Relaxed point defects in CaAl20Mg2 (Cmcm)

Each is one defect in a periodic cell, named by the atoms that it adds and removes. Nearby atoms may have rearranged, and its site needn't be the most stable one. Unless it was free, the lattice is the bulk crystal's, which may come from another functional.

One interstitial H atom (Al80Ca4HMg8, net moment 0.7 μB), relaxed in r2SCAN with the lattice free:
93
Lattice="-3.9934 -0.0008 -4.0113 -3.9934 -0.0008 4.0113 -1.9867 50.8203 0.0001" pbc="T T T"
Al -3.976 0.988 -3.012
Al -3.971 5.017 -3.012
Al -3.966 9.042 -3.012
Al -3.964 13.102 -3.012
Al -3.964 17.287 -3.012
Al -3.967 21.479 -3.012
Mg -5.96 31.408 -3.012
Mg -5.974 35.581 -3.011
Al -5.973 39.712 -3.011
Al -5.971 43.753 -3.011
Al -5.968 47.777 -3.011
Al -5.972 0.99 -1.006
Al -1.979 0.99 -1.006
Al -3.973 3.008 -1.006
Al -5.967 5.019 -1.006
Al -1.974 5.02 -1.006
Al -3.968 7.033 -1.006
Al -5.963 9.039 -1.006
Al -1.97 9.04 -1.006
Al -3.965 11.074 -1.006
Al -5.96 13.099 -1.006
Al -1.967 13.1 -1.006
Mg -3.964 15.205 -1.004
Al -5.962 17.293 -1.006
Al -1.968 17.293 -1.006
Mg -3.966 19.379 -1.015
Al -5.963 21.469 -1.006
Al -1.97 21.47 -1.006
Al -5.969 29.318 -1.006
Al -7.966 31.383 -1.009
Al -3.973 31.384 -1.003
Al -5.972 33.491 -1.006
Al -7.968 35.595 -1.005
Al -3.975 35.596 -1.007
Al -5.972 37.683 -1.006
Al -7.97 39.717 -1.006
Al -3.976 39.718 -1.006
Al -5.972 41.744 -1.006
Al -7.968 43.756 -1.006
Al -3.975 43.756 -1.006
Al -5.97 45.769 -1.006
Al -7.965 47.779 -1.006
Al -3.972 47.78 -1.006
Al -5.966 49.797 -1.006
Ca -3.969 24.003 -0.914
Al -3.976 0.987 1
Al -5.97 3.006 1
Al -1.976 3.007 1
Al -3.971 5.016 1
Al -5.965 7.029 1
Al -1.971 7.03 1
Al -3.966 9.041 1
Al -5.961 11.069 1
Al -1.968 11.069 1
Al -3.964 13.101 1
Al -5.962 15.19 1
Al -1.966 15.191 1
Al -3.964 17.295 1
Al -5.96 19.402 1
Al -1.972 19.403 1
Al -3.967 21.423 1
H -3.971 25.39 1
Ca -5.881 26.783 1
Ca -2.063 26.784 1
Al -7.966 29.31 1
Al -3.972 29.362 1
Mg -5.98 31.408 1
Al -7.967 33.501 1
Al -3.974 33.493 1
Mg -5.969 35.582 1
Al -7.97 37.687 1
Al -3.976 37.689 1
Al -5.973 39.712 1
Al -7.969 41.745 1
Al -3.976 41.747 1
Al -5.971 43.753 1
Al -7.967 45.765 1
Al -3.973 45.767 1
Al -5.968 47.777 1
Al -7.963 49.795 1
Al -3.969 49.796 1
Ca -3.969 24.003 2.914
Al -3.973 3.008 3.005
Al -3.968 7.033 3.005
Al -3.965 11.074 3.006
Mg -3.964 15.205 3.003
Mg -3.966 19.379 3.015
Al -5.969 29.318 3.005
Al -5.972 33.491 3.005
Al -5.972 37.683 3.006
Al -5.972 41.744 3.006
Al -5.97 45.769 3.006
Al -5.966 49.797 3.006
